Relaxed structures from a DFT study of an O vacancy holding one H in amorphous In-Zn oxide (In:Zn = 1:2)

They can include metastable forms and reference structures, such as a clean host or a free molecule. Learned potentials proposed many of the starting structures, and made any amorphous part.

A periodic cell (HIn24O83Zn48, charge +1), relaxed in r2SCAN:
156
Lattice="12.6061 0 0 0 12.6061 0 0 0 12.6061" pbc="T T T"
Zn 4.92 8.275 0.111
Zn 4.181 12.503 0.21
Zn 1.183 11.589 0.293
O 12.589 8.393 0.383
In 8.049 9.989 0.39
O 10.204 10.303 0.502
O 9.612 5.042 0.556
Zn 11.721 6.696 0.693
Zn 8.161 3.808 0.875
In 11.914 1.494 1.018
O 4.227 1.789 1.037
O 12.581 4.998 1.018
O 6.08 9.566 1.022
Zn 2.553 2.77 1.192
Zn 8.758 0.605 1.491
In 8.674 6.771 1.462
O 1.264 1.386 1.711
O 7.614 2.177 1.695
O 7.218 5.349 1.811
O 1.976 7.205 1.837
O 4.856 7.183 1.811
In 5.137 5.09 1.942
O 0.733 10.72 1.902
O 7.902 11.469 1.947
Zn 11.326 10.954 2.036
O 4.111 11.856 2.044
O 10.652 0.182 2.172
O 10.759 2.81 2.158
Zn 1.466 5.386 2.248
Zn 0.792 8.77 2.191
Zn 5.942 11.235 2.283
O 10.629 6.744 2.419
O 3.013 4.279 2.456
In 11.086 4.704 2.68
O 8.209 8.404 2.718
Zn 4.545 1.057 2.815
Zn 2.462 11.245 2.807
In 6.184 8.352 3.005
Zn 3.362 7.684 3.085
Zn 8.731 10.237 3.327
O 5.435 3.756 3.515
Zn 1.348 1.156 3.616
Zn 10.751 1.532 3.644
O 2.899 9.541 3.616
O 10.73 9.923 3.597
In 7.098 2.44 3.705
O 0.285 5.018 3.819
Zn 11.101 7.996 3.792
O 6.047 0.652 3.928
O 6.017 10.225 3.972
O 0.442 8.186 4.101
O 3.217 1.612 4.164
O 9.038 1.75 4.476
In 3.567 3.715 4.459
O 4.834 7.69 4.533
O 1.443 11.886 4.487
O 12.409 1.799 4.62
O 10.352 4.499 4.92
Zn 1.19 6.471 4.859
Zn 4.359 9.702 5.013
In 1.382 9.802 5.134
O 8.716 10.816 5.178
Zn 6.271 11.769 5.197
Zn 9.099 0.127 5.447
In 12.39 3.771 5.531
O 7.233 3.369 5.632
O 10.607 7.852 5.716
Zn 0.069 0.062 5.813
O 1.911 3.307 5.811
Zn 9.648 6.104 5.809
In 10.583 10.082 5.776
Zn 9.216 3.21 5.854
In 3.491 0.64 6.003
O 4.448 11.434 6.046
In 3.583 6.861 6.121
O 4.283 4.654 6.278
In 6.34 5.111 6.446
O 2.862 9.016 6.399
O 10.829 12.578 6.368
O 7.89 6.492 6.526
O 7.44 0.011 6.561
H 2.293 3.763 6.573
O 0.368 5.659 6.564
O 12.51 10.295 6.565
O 1.646 0.493 6.987
Zn 11.704 7.071 7.153
O 6.473 9.902 7.201
Zn 8.09 10.848 7.159
O 4.739 1.743 7.302
In 6.897 1.852 7.267
Zn 6.906 8.095 7.255
O 11.897 2.802 7.449
O 5.378 6.894 7.415
O 9.026 2.498 7.672
O 10.309 5.763 7.758
O 9.861 10.239 7.828
Zn 4.773 10.52 7.827
Zn 10.523 1.186 7.887
Zn 1.048 2.134 7.906
O 6.471 3.865 8.199
O 2.721 6.862 8.217
Zn 2.114 8.771 8.197
In 4.388 3.567 8.437
In 1.39 5.364 8.389
Zn 8.719 6.439 8.511
O 2.293 3.526 8.583
Zn 10.958 4.114 8.567
O 0.05 7.986 8.598
In 11.986 10.033 8.622
Zn 2.13 12.154 8.622
O 8.02 8.179 9.041
O 4.005 9.149 9.091
O 4.025 11.828 9.141
O 1.411 10.422 9.2
In 4.559 7.169 9.347
O 7.08 1.296 9.432
Zn 9.019 9.727 9.538
O 1.409 1.096 9.592
In 7.896 3.357 9.631
O 10.779 0.546 9.75
Zn 5.171 0.641 9.7
O 12.426 4.938 9.672
O 4.459 5.158 9.912
O 9.88 3.698 10.174
O 7.981 5.646 10.177
Zn 12.474 6.942 10.208
O 4.434 2.36 10.283
O 10.885 9.89 10.378
Zn 2.553 2.264 10.508
Zn 12.519 0.885 10.635
In 3.177 10.349 10.592
Zn 7.581 7.575 10.831
Zn 7.55 0.13 10.99
O 8.267 10.887 10.989
Zn 10.133 2.043 11.056
Zn 6.101 5.264 11.21
O 5.708 7.273 11.182
Zn 9.659 5.381 11.255
O 1.596 6.176 11.257
O 11.017 6.798 11.409
In 10.329 11.675 11.437
Zn 3.238 5.032 11.466
O 7.187 3.535 11.638
O 5.751 0.332 11.728
In 0.276 4.363 11.662
O 11.936 2.492 11.764
O 2.656 11.931 11.819
O 2.137 3.433 11.965
Zn 10.837 8.756 12.027
O 3.224 8.859 12.014
O 9.137 0.755 12.091
In 5.518 2.456 12.18
O 12.179 12.407 12.217
O 8.648 8.052 12.355
Zn 1.815 7.679 12.497
O 4.795 4.546 12.574

A periodic cell (HIn24O83Zn48, charge +1), relaxed in HSE06:
156
Lattice="12.6061 0 0 0 12.6061 0 0 0 12.6061" pbc="T T T"
Zn 4.921 8.274 0.112
Zn 1.152 11.524 0.242
Zn 4.157 12.508 0.202
O 12.586 8.379 0.393
In 8.06 9.993 0.377
O 10.208 10.312 0.487
O 9.601 5.056 0.554
Zn 11.692 6.686 0.676
Zn 8.14 3.821 0.87
In 11.942 1.498 1.03
O 4.231 1.793 1.022
O 12.587 5.008 1.011
O 6.101 9.555 1.018
Zn 2.566 2.786 1.189
Zn 8.77 0.601 1.497
In 8.667 6.772 1.468
O 1.267 1.435 1.746
O 7.666 2.192 1.735
O 7.206 5.364 1.787
O 4.862 7.181 1.825
In 5.141 5.092 1.935
O 1.983 7.209 1.855
O 0.736 10.711 1.886
O 7.915 11.452 1.934
Zn 11.321 10.961 2.044
O 4.109 11.86 2.036
O 10.675 0.2 2.169
O 10.804 2.83 2.157
Zn 0.794 8.764 2.204
Zn 1.467 5.391 2.253
Zn 5.943 11.22 2.267
O 10.62 6.731 2.42
O 3.023 4.292 2.465
In 11.104 4.712 2.684
Zn 4.533 1.054 2.811
O 8.198 8.365 2.756
Zn 2.454 11.241 2.802
In 6.184 8.353 3.006
Zn 3.371 7.691 3.103
Zn 8.715 10.214 3.335
O 5.443 3.761 3.502
Zn 1.356 1.182 3.646
Zn 10.75 1.56 3.637
O 2.897 9.548 3.626
O 10.72 9.913 3.593
In 7.1 2.437 3.713
O 0.28 5.028 3.822
Zn 11.099 7.989 3.793
O 6.052 0.661 3.902
O 6.034 10.23 3.96
O 0.437 8.198 4.111
O 3.235 1.618 4.192
O 9.042 1.739 4.481
In 3.587 3.724 4.456
O 4.86 7.714 4.542
O 1.413 11.877 4.475
O 12.404 1.815 4.635
O 10.356 4.495 4.932
Zn 1.191 6.475 4.873
Zn 4.367 9.709 5.005
In 1.384 9.805 5.137
O 8.742 10.817 5.182
Zn 6.265 11.793 5.178
Zn 9.126 0.128 5.477
In 12.388 3.782 5.531
O 7.229 3.359 5.636
O 10.599 7.839 5.716
Zn 0.072 0.071 5.806
Zn 9.213 3.197 5.848
O 1.914 3.351 5.774
Zn 9.64 6.097 5.827
In 10.581 10.048 5.772
In 3.517 0.649 6.021
O 4.454 11.447 6.036
In 3.584 6.863 6.104
O 4.312 4.626 6.28
O 2.857 9.033 6.401
O 10.847 12.591 6.4
In 6.344 5.093 6.457
O 7.877 6.469 6.543
O 7.441 0.015 6.551
H 2.304 3.741 6.563
O 0.342 5.655 6.571
O 12.495 10.264 6.558
O 1.671 0.497 6.979
Zn 8.082 10.835 7.128
Zn 11.69 7.069 7.171
O 6.47 9.889 7.214
O 4.763 1.736 7.311
In 6.915 1.847 7.274
Zn 6.889 8.081 7.275
O 5.361 6.879 7.415
O 11.906 2.825 7.454
O 9.02 2.497 7.676
O 10.298 5.769 7.779
O 9.862 10.222 7.818
Zn 4.765 10.508 7.82
Zn 10.526 1.201 7.904
Zn 1.045 2.126 7.895
O 6.48 3.859 8.206
O 2.706 6.846 8.217
Zn 2.104 8.758 8.187
In 4.401 3.565 8.42
In 1.389 5.342 8.351
O 2.308 3.522 8.539
Zn 8.698 6.433 8.523
Zn 10.967 4.129 8.585
O 0.041 7.985 8.609
In 11.983 10.018 8.61
Zn 2.124 12.155 8.63
O 8.022 8.18 9.057
O 3.989 9.129 9.088
O 4.021 11.812 9.137
O 1.399 10.421 9.193
In 4.538 7.154 9.334
O 7.083 1.297 9.429
Zn 9.028 9.73 9.536
O 1.395 1.101 9.587
In 7.891 3.347 9.639
Zn 5.168 0.636 9.688
O 12.465 4.928 9.681
O 10.775 0.564 9.769
O 4.449 5.149 9.898
O 9.864 3.699 10.178
O 7.964 5.642 10.19
Zn 12.501 6.924 10.221
O 4.424 2.359 10.258
O 10.897 9.927 10.369
Zn 2.543 2.292 10.466
Zn 12.513 0.899 10.644
In 3.171 10.328 10.573
Zn 7.56 7.576 10.838
Zn 7.543 0.137 11.002
O 8.272 10.892 10.992
Zn 10.144 2.053 11.076
Zn 6.089 5.262 11.198
O 5.683 7.268 11.163
Zn 9.647 5.392 11.259
O 1.594 6.18 11.284
O 11.008 6.819 11.393
In 10.324 11.691 11.439
Zn 3.237 5.036 11.457
O 7.164 3.515 11.631
O 5.732 0.344 11.715
In 0.292 4.362 11.674
O 11.944 2.502 11.784
O 2.652 11.883 11.812
O 2.141 3.432 11.949
Zn 10.871 8.782 12.011
O 3.225 8.86 12.007
O 9.133 0.756 12.092
In 5.482 2.461 12.145
O 12.174 12.416 12.22
O 8.62 8.051 12.374
Zn 1.821 7.683 12.52
O 4.79 4.547 12.574

A periodic cell (HIn24O83Zn48, charge +1), relaxed in r2SCAN:
156
Lattice="12.6061 0 0 0 12.6061 0 0 0 12.6061" pbc="T T T"
O 4.784 4.543 0.112
Zn 4.926 8.294 0.128
Zn 4.285 12.404 0.289
O 12.546 8.333 0.404
In 8.043 9.956 0.447
Zn 1.181 11.714 0.378
O 9.576 5.063 0.538
O 10.201 10.268 0.52
Zn 11.694 6.611 0.638
Zn 2.357 2.242 0.783
Zn 8.195 3.776 0.916
In 11.752 1.496 0.95
O 4.156 1.783 1.031
O 12.576 4.905 0.958
O 6.053 9.607 1.058
Zn 8.717 0.595 1.486
In 8.654 6.745 1.51
O 1.112 1.173 1.675
O 7.548 2.151 1.679
O 1.976 7.197 1.837
O 4.927 7.152 1.814
O 0.724 10.702 1.915
Zn 11.318 10.938 2.04
O 7.907 11.47 1.98
O 10.657 2.809 2.142
In 5.205 5.046 2.1
O 7.288 5.253 2.054
O 4.108 11.939 2.15
O 10.61 0.165 2.172
Zn 1.402 5.377 2.16
Zn 0.743 8.75 2.173
O 10.632 6.728 2.413
Zn 5.971 11.393 2.442
In 11.061 4.687 2.695
O 8.215 8.437 2.687
Zn 2.466 11.228 2.808
Zn 4.506 1.25 2.884
Zn 3.405 7.776 2.984
In 6.188 8.403 3
O 3.122 4.895 3.122
O 5.21 3.384 3.442
Zn 8.731 10.263 3.363
Zn 1.283 1.081 3.609
Zn 10.716 1.514 3.637
O 2.907 9.545 3.637
O 10.711 9.944 3.623
In 7.079 2.392 3.72
H 3.012 5.673 3.723
O 0.29 4.976 3.751
Zn 11.05 8.01 3.79
O 6.044 0.557 3.885
O 6.027 10.219 4.029
O 0.404 8.205 4.074
O 3.087 1.617 4.239
O 9.007 1.75 4.479
O 4.821 7.689 4.52
O 1.453 11.855 4.502
O 12.376 1.766 4.595
Zn 1.102 6.504 4.836
In 3.539 3.576 4.887
O 10.348 4.498 4.909
Zn 4.353 9.681 5.035
In 1.36 9.781 5.141
O 8.682 10.823 5.221
Zn 6.285 11.742 5.269
Zn 9.083 0.136 5.468
In 12.402 3.743 5.493
O 7.207 3.432 5.599
O 10.578 7.889 5.723
Zn 0.057 0.012 5.841
Zn 9.193 3.232 5.845
Zn 9.683 6.105 5.837
In 10.561 10.098 5.804
In 3.474 0.52 5.996
In 3.597 6.91 6.148
O 4.472 11.365 6.111
O 1.804 3.525 6.165
O 4.36 4.741 6.403
O 0.205 5.765 6.437
O 2.825 9.008 6.431
O 10.81 12.576 6.364
In 6.4 5.171 6.533
O 7.429 0.037 6.591
O 7.929 6.545 6.574
O 12.501 10.336 6.57
O 1.646 0.444 6.976
O 4.718 1.844 7.104
Zn 11.676 7.147 7.203
Zn 8.104 10.904 7.236
In 6.886 1.879 7.275
Zn 6.939 8.137 7.345
O 6.5 9.943 7.342
O 11.907 2.779 7.447
O 5.393 6.963 7.471
O 9.001 2.497 7.65
Zn 1.191 2.197 7.764
O 10.32 5.784 7.781
Zn 10.552 1.232 7.866
In 1.501 5.073 7.917
O 9.865 10.264 7.867
Zn 4.755 10.462 7.913
O 6.491 3.855 8.226
O 2.674 6.748 8.193
Zn 2.048 8.694 8.222
In 4.42 3.549 8.476
Zn 11.035 4.146 8.553
Zn 8.753 6.452 8.557
O 0.065 8.065 8.591
In 11.978 10.089 8.649
Zn 2.128 12.147 8.634
O 2.387 3.45 8.815
O 8.05 8.18 9.098
O 3.897 9.102 9.139
O 1.391 10.447 9.243
O 4.034 11.814 9.196
In 4.486 7.124 9.376
O 1.396 1.08 9.547
O 7.085 1.295 9.462
O 0.01 4.927 9.495
Zn 9.022 9.736 9.579
O 10.762 0.512 9.724
In 7.902 3.369 9.672
Zn 5.203 0.578 9.829
O 4.511 5.129 9.99
O 9.912 3.712 10.144
Zn 0.036 6.844 10.09
O 7.981 5.638 10.193
O 4.491 2.32 10.332
Zn 2.58 2.243 10.426
O 10.88 9.877 10.405
Zn 12.517 0.853 10.582
In 3.106 10.359 10.641
Zn 7.561 7.56 10.862
Zn 7.595 0.141 11.015
Zn 10.159 2.025 10.963
O 8.265 10.887 11.039
Zn 9.679 5.397 11.233
O 5.688 7.274 11.209
Zn 6.086 5.269 11.287
O 1.633 6.156 11.328
O 11.123 6.718 11.317
In 0.293 4.367 11.534
Zn 3.258 5.013 11.52
In 10.327 11.646 11.468
O 11.955 2.494 11.714
O 7.179 3.565 11.684
O 5.813 0.33 11.82
O 2.13 3.399 11.927
O 2.694 11.967 11.905
Zn 10.843 8.702 12.01
O 9.19 0.783 12.105
O 3.206 8.895 12.088
In 5.528 2.463 12.249
O 12.165 12.413 12.194
O 8.664 8.012 12.379
Zn 1.794 7.693 12.504

A periodic cell (HIn24O83Zn48, charge +1), relaxed in HSE06:
156
Lattice="12.6061 0 0 0 12.6061 0 0 0 12.6061" pbc="T T T"
O 4.771 4.545 0.11
Zn 4.927 8.293 0.125
Zn 1.152 11.614 0.293
Zn 4.253 12.415 0.271
O 12.546 8.322 0.411
In 8.051 9.97 0.427
O 9.56 5.078 0.543
O 10.205 10.283 0.501
Zn 11.664 6.608 0.626
Zn 2.372 2.277 0.8
Zn 8.168 3.793 0.923
In 11.793 1.5 0.973
O 4.165 1.79 1.027
O 12.575 4.921 0.951
O 6.075 9.595 1.054
Zn 8.732 0.595 1.502
In 8.649 6.752 1.516
O 1.123 1.265 1.729
O 7.595 2.165 1.728
O 1.986 7.212 1.845
O 4.927 7.156 1.826
O 0.727 10.696 1.883
O 7.27 5.279 2.032
Zn 11.314 10.949 2.048
O 7.918 11.455 1.967
O 10.704 2.827 2.143
In 5.206 5.052 2.086
O 4.103 11.941 2.133
O 10.634 0.184 2.171
Zn 1.383 5.409 2.166
Zn 0.747 8.75 2.184
O 10.624 6.716 2.416
Zn 5.967 11.368 2.416
In 11.073 4.695 2.705
O 8.205 8.393 2.742
Zn 2.45 11.236 2.802
Zn 4.499 1.234 2.883
Zn 3.409 7.786 3.005
In 6.188 8.403 3
O 3.113 4.886 3.093
O 5.22 3.423 3.449
Zn 8.717 10.237 3.368
Zn 10.719 1.543 3.634
O 2.902 9.561 3.639
O 10.706 9.933 3.616
Zn 1.296 1.113 3.653
In 7.071 2.39 3.735
H 3.013 5.657 3.692
O 0.283 4.989 3.757
Zn 11.053 8.002 3.793
O 6.04 0.573 3.879
O 6.044 10.227 4.014
O 0.403 8.212 4.083
O 3.12 1.617 4.283
O 9.009 1.733 4.481
O 4.843 7.718 4.522
O 1.389 11.842 4.472
O 12.37 1.79 4.616
In 3.526 3.607 4.859
O 10.351 4.495 4.918
Zn 1.12 6.503 4.855
Zn 4.359 9.693 5.023
In 1.362 9.786 5.138
O 8.714 10.822 5.221
Zn 6.282 11.763 5.25
Zn 9.112 0.137 5.5
In 12.402 3.758 5.499
O 7.206 3.409 5.61
O 10.573 7.873 5.722
Zn 0.063 0.018 5.834
Zn 9.195 3.212 5.835
In 10.566 10.068 5.797
Zn 9.675 6.097 5.856
In 3.528 0.556 6.047
O 1.806 3.537 6.136
In 3.586 6.903 6.116
O 4.475 11.382 6.096
O 4.384 4.68 6.41
O 2.821 9.017 6.421
O 10.833 12.581 6.396
In 6.399 5.14 6.537
O 0.198 5.753 6.452
O 7.437 0.031 6.587
O 7.914 6.51 6.589
O 12.49 10.299 6.564
O 1.681 0.442 6.962
O 4.77 1.786 7.209
Zn 11.67 7.135 7.21
Zn 8.099 10.876 7.197
In 6.926 1.866 7.302
O 6.498 9.92 7.337
Zn 6.92 8.111 7.354
O 11.918 2.801 7.453
O 5.374 6.935 7.451
O 9.01 2.493 7.648
Zn 1.194 2.194 7.737
O 10.312 5.79 7.803
Zn 10.565 1.243 7.883
In 1.502 5.07 7.91
O 9.87 10.24 7.855
Zn 4.757 10.457 7.898
O 6.506 3.851 8.238
O 2.671 6.735 8.184
Zn 2.047 8.68 8.202
In 4.435 3.547 8.466
Zn 11.038 4.154 8.572
Zn 8.732 6.444 8.567
O 0.06 8.054 8.599
In 11.98 10.065 8.634
Zn 2.119 12.146 8.641
O 2.402 3.449 8.77
O 8.049 8.18 9.109
O 3.897 9.081 9.123
O 1.384 10.439 9.233
O 4.032 11.797 9.188
In 4.478 7.108 9.349
O 1.381 1.083 9.535
O 7.096 1.307 9.474
O 0.026 4.913 9.516
Zn 9.033 9.737 9.574
O 10.758 0.534 9.747
In 7.891 3.373 9.694
Zn 5.196 0.587 9.799
O 4.501 5.125 9.976
Zn 0.028 6.828 10.099
O 9.889 3.711 10.154
O 7.967 5.637 10.209
O 4.476 2.321 10.317
Zn 2.565 2.265 10.389
O 10.894 9.915 10.394
Zn 12.51 0.879 10.587
In 3.115 10.332 10.609
Zn 7.545 7.565 10.867
Zn 7.583 0.147 11.033
Zn 10.162 2.035 10.996
O 8.271 10.892 11.036
Zn 9.666 5.404 11.245
O 5.666 7.273 11.187
Zn 6.069 5.274 11.281
O 1.626 6.155 11.342
O 11.098 6.748 11.31
In 0.305 4.364 11.55
Zn 3.252 5.014 11.505
In 10.324 11.669 11.465
O 11.956 2.504 11.739
O 7.151 3.555 11.689
O 5.789 0.342 11.804
O 2.13 3.392 11.91
O 2.689 11.915 11.881
Zn 10.881 8.738 11.997
O 9.179 0.78 12.112
O 3.209 8.892 12.067
In 5.49 2.467 12.213
O 12.164 12.427 12.196
O 8.624 8.018 12.402
Zn 1.799 7.694 12.513

A periodic cell (HIn24O83Zn48, charge +1), relaxed in r2SCAN:
156
Lattice="12.6061 0 0 0 12.6061 0 0 0 12.6061" pbc="T T T"
Zn 5.045 8.271 0.107
O 4.75 4.552 0.209
O 12.602 8.373 0.161
Zn 1.151 11.524 0.179
In 8.042 10.068 0.284
Zn 4.289 12.347 0.263
Zn 11.719 6.658 0.545
O 10.211 10.312 0.467
O 9.517 5.028 0.569
O 5.993 9.85 0.562
In 11.939 1.52 0.978
Zn 8.094 3.804 1
O 12.591 4.994 0.955
O 4.182 1.682 1.124
Zn 2.58 2.787 1.301
Zn 8.714 0.591 1.495
In 8.626 6.771 1.457
O 1.984 7.263 1.669
O 1.253 1.404 1.76
O 7.52 2.138 1.753
O 0.707 10.685 1.829
O 7.185 5.37 2.031
O 4.994 7.331 1.977
Zn 0.604 8.731 1.968
Zn 11.284 10.986 2.022
O 7.831 11.43 1.957
O 10.635 0.211 2.111
O 10.796 2.839 2.137
In 5.083 5.105 2.208
Zn 1.454 5.45 2.209
Zn 5.858 10.881 2.216
O 4.113 11.773 2.153
O 10.633 6.793 2.291
O 2.96 4.35 2.631
In 11.1 4.75 2.627
Zn 3.38 8.063 2.624
O 8.18 8.317 2.841
Zn 2.378 11.254 2.771
Zn 4.503 1.002 2.914
Zn 8.622 10.234 3.321
Zn 10.734 1.54 3.599
O 5.269 3.58 3.628
In 6.351 7.873 3.606
O 10.609 10.005 3.591
Zn 1.32 1.139 3.655
Zn 10.881 8.066 3.701
O 2.96 9.539 3.696
In 7.001 2.378 3.777
O 0.287 5.154 3.789
O 0.267 8.278 3.818
O 6.025 9.957 3.957
O 5.867 0.657 4.24
O 3.131 1.617 4.26
O 9 1.729 4.406
O 1.331 11.772 4.399
O 12.372 1.77 4.62
In 3.419 3.714 4.698
O 5.336 6.51 4.738
O 10.362 4.527 4.83
Zn 0.692 6.734 4.944
In 1.238 9.718 5.01
Zn 4.359 9.831 4.992
O 8.569 10.859 5.179
Zn 6.449 11.644 5.207
Zn 9.099 0.175 5.472
In 12.401 3.764 5.468
O 7.268 3.423 5.61
O 10.611 7.881 5.672
Zn 0.123 0.018 5.821
Zn 9.248 3.229 5.764
Zn 9.644 6.104 5.785
In 10.522 10.146 5.76
In 3.762 0.68 6.02
O 2 7.989 6.025
O 1.806 3.574 6.085
O 4.545 11.398 6.099
H 4.59 8.738 6.152
In 6.337 5.187 6.288
O 10.848 12.51 6.309
In 3.917 6.976 6.414
O 4.232 4.75 6.45
O 0.143 5.716 6.504
O 7.907 6.559 6.514
O 12.503 10.296 6.511
O 7.473 0.064 6.631
O 1.807 0.456 6.874
In 6.999 1.94 7.308
Zn 11.56 7.082 7.264
Zn 8.165 11.002 7.317
O 4.841 1.782 7.407
O 11.996 2.731 7.435
O 9.132 2.471 7.543
Zn 6.96 8.107 7.512
O 6.642 9.944 7.484
Zn 1.284 2.16 7.718
O 10.254 5.674 7.724
Zn 10.62 1.2 7.825
O 5.534 6.846 7.802
O 9.914 10.267 7.823
In 1.491 5.024 7.933
Zn 4.89 10.517 7.879
Zn 1.913 8.481 8.055
O 6.545 3.93 8.176
O 2.724 6.652 8.265
In 4.472 3.665 8.513
Zn 10.995 4.046 8.523
Zn 8.647 6.285 8.492
Zn 2.197 12.131 8.539
O 12.596 8.01 8.602
In 12.002 10.075 8.595
O 2.42 3.412 8.8
O 3.822 9.067 8.784
O 8.216 8.105 9.108
O 1.431 10.398 9.067
O 4.096 11.797 9.17
O 7.134 1.367 9.48
O 12.567 4.847 9.493
Zn 9.075 9.723 9.534
O 1.493 1.018 9.557
In 4.405 7.19 9.614
O 10.802 0.528 9.706
Zn 5.187 0.682 9.734
In 7.807 3.427 9.763
O 9.858 3.658 10.126
O 4.497 5.152 10.098
Zn 12.566 6.754 10.077
O 8.007 5.6 10.222
O 4.509 2.384 10.38
O 10.925 9.92 10.364
In 3.164 10.231 10.431
Zn 12.549 0.925 10.53
Zn 2.595 2.257 10.483
Zn 7.682 7.507 10.847
O 8.323 10.941 10.914
Zn 7.564 0.163 11.002
Zn 10.127 2.011 10.997
Zn 9.699 5.307 11.257
O 1.59 6.065 11.259
O 11.037 6.726 11.286
O 5.841 7.226 11.28
Zn 6.057 5.26 11.412
In 10.373 11.697 11.415
O 3.404 8.446 11.55
In 0.333 4.306 11.561
Zn 3.235 4.93 11.57
O 11.93 2.487 11.705
O 5.784 0.343 11.779
O 7.126 3.573 11.777
Zn 10.792 8.719 11.935
O 2.8 11.556 11.947
O 2.148 3.336 12.038
O 9.156 0.76 12.106
O 12.229 12.445 12.157
In 5.484 2.433 12.323
Zn 1.824 7.653 12.316
O 8.694 8.085 12.394

A periodic cell (HIn24O83Zn48, charge +1), relaxed in HSE06:
156
Lattice="12.6061 0 0 0 12.6061 0 0 0 12.6061" pbc="T T T"
Zn 5.043 8.281 0.093
O 4.75 4.548 0.187
O 12.583 8.349 0.179
Zn 1.132 11.507 0.166
Zn 4.259 12.357 0.248
In 8.055 10.067 0.278
Zn 11.685 6.636 0.541
O 10.215 10.32 0.455
O 9.508 5.042 0.561
O 6.022 9.828 0.574
In 11.954 1.529 0.989
Zn 8.077 3.817 0.978
O 12.597 4.996 0.959
O 4.192 1.69 1.104
Zn 2.588 2.789 1.287
Zn 8.722 0.586 1.499
In 8.628 6.767 1.464
O 1.979 7.269 1.687
O 1.255 1.427 1.773
O 7.571 2.156 1.775
O 0.712 10.68 1.824
O 7.17 5.384 1.998
O 4.985 7.316 1.989
Zn 0.599 8.728 1.976
Zn 11.274 10.996 2.026
O 7.853 11.41 1.951
O 10.654 0.23 2.111
O 10.842 2.861 2.146
O 4.109 11.768 2.133
In 5.085 5.091 2.174
Zn 1.46 5.45 2.215
Zn 5.869 10.886 2.209
O 10.624 6.771 2.308
O 2.973 4.351 2.63
Zn 3.377 8.054 2.642
In 11.126 4.756 2.655
Zn 2.38 11.236 2.779
Zn 4.506 0.991 2.897
O 8.185 8.283 2.87
Zn 8.614 10.212 3.334
Zn 10.742 1.565 3.596
O 5.287 3.607 3.623
In 6.344 7.874 3.586
O 10.607 10.002 3.596
Zn 1.338 1.159 3.666
Zn 10.876 8.063 3.708
O 2.959 9.534 3.714
In 7.019 2.393 3.769
O 0.298 5.157 3.8
O 0.261 8.28 3.83
O 6.026 9.948 3.949
O 5.936 0.649 4.132
O 3.163 1.61 4.277
O 9.015 1.727 4.415
O 1.334 11.764 4.408
O 12.385 1.781 4.626
In 3.445 3.711 4.691
O 5.358 6.561 4.777
O 10.382 4.521 4.851
Zn 0.701 6.735 4.955
In 1.231 9.711 5.011
Zn 4.371 9.843 4.994
O 8.584 10.849 5.192
Zn 6.435 11.692 5.177
Zn 9.111 0.173 5.483
In 12.416 3.769 5.475
O 7.267 3.425 5.603
O 10.61 7.872 5.679
Zn 0.117 0.028 5.803
Zn 9.247 3.218 5.764
Zn 9.65 6.097 5.813
In 10.523 10.131 5.764
O 2.017 7.988 6.015
In 3.72 0.677 6.052
O 1.822 3.588 6.057
O 4.56 11.428 6.087
H 4.564 8.773 6.204
In 6.341 5.186 6.28
O 10.857 12.505 6.321
O 4.25 4.759 6.432
In 3.934 6.985 6.417
O 0.154 5.713 6.517
O 7.908 6.531 6.545
O 12.493 10.252 6.511
O 7.465 0.07 6.609
O 1.791 0.455 6.887
In 6.999 1.936 7.299
Zn 11.566 7.077 7.271
Zn 8.145 10.986 7.273
O 4.846 1.802 7.36
O 11.993 2.746 7.429
O 9.117 2.451 7.539
Zn 6.97 8.099 7.542
O 6.645 9.936 7.578
Zn 1.269 2.167 7.719
Zn 10.614 1.2 7.833
O 10.263 5.682 7.751
O 5.53 6.85 7.806
O 9.913 10.263 7.816
In 1.498 5.026 7.93
Zn 4.877 10.509 7.874
Zn 1.911 8.465 8.049
O 6.548 3.918 8.172
O 2.731 6.64 8.25
In 4.481 3.664 8.487
Zn 11.011 4.057 8.541
Zn 8.64 6.271 8.508
O 12.603 8.002 8.613
In 11.995 10.052 8.59
Zn 2.165 12.14 8.57
O 2.436 3.418 8.762
O 3.796 9.057 8.799
O 8.237 8.092 9.131
O 1.404 10.407 9.081
O 4.073 11.79 9.161
O 7.125 1.359 9.466
O 12.594 4.833 9.51
Zn 9.07 9.732 9.527
O 1.466 1.045 9.554
In 4.409 7.185 9.595
O 10.799 0.537 9.719
Zn 5.184 0.664 9.736
In 7.799 3.408 9.755
O 9.837 3.651 10.121
O 4.487 5.151 10.073
Zn 12.561 6.739 10.089
O 7.978 5.584 10.232
O 4.502 2.379 10.345
O 10.926 9.94 10.357
In 3.141 10.224 10.425
Zn 12.538 0.935 10.548
Zn 2.59 2.28 10.452
Zn 7.672 7.504 10.859
O 8.326 10.941 10.921
Zn 7.561 0.165 11.004
Zn 10.135 2.014 11.009
Zn 9.68 5.303 11.254
O 1.585 6.068 11.274
O 11.024 6.724 11.28
O 5.819 7.231 11.255
Zn 6.052 5.255 11.377
In 10.368 11.704 11.414
In 0.342 4.308 11.58
Zn 3.233 4.937 11.55
O 3.384 8.477 11.575
O 11.93 2.501 11.726
O 5.766 0.348 11.761
O 7.107 3.545 11.757
Zn 10.806 8.733 11.924
O 2.777 11.559 11.923
O 2.15 3.34 12.021
O 9.151 0.755 12.102
O 12.217 12.454 12.166
In 5.454 2.435 12.277
Zn 1.818 7.651 12.336
O 8.681 8.081 12.413
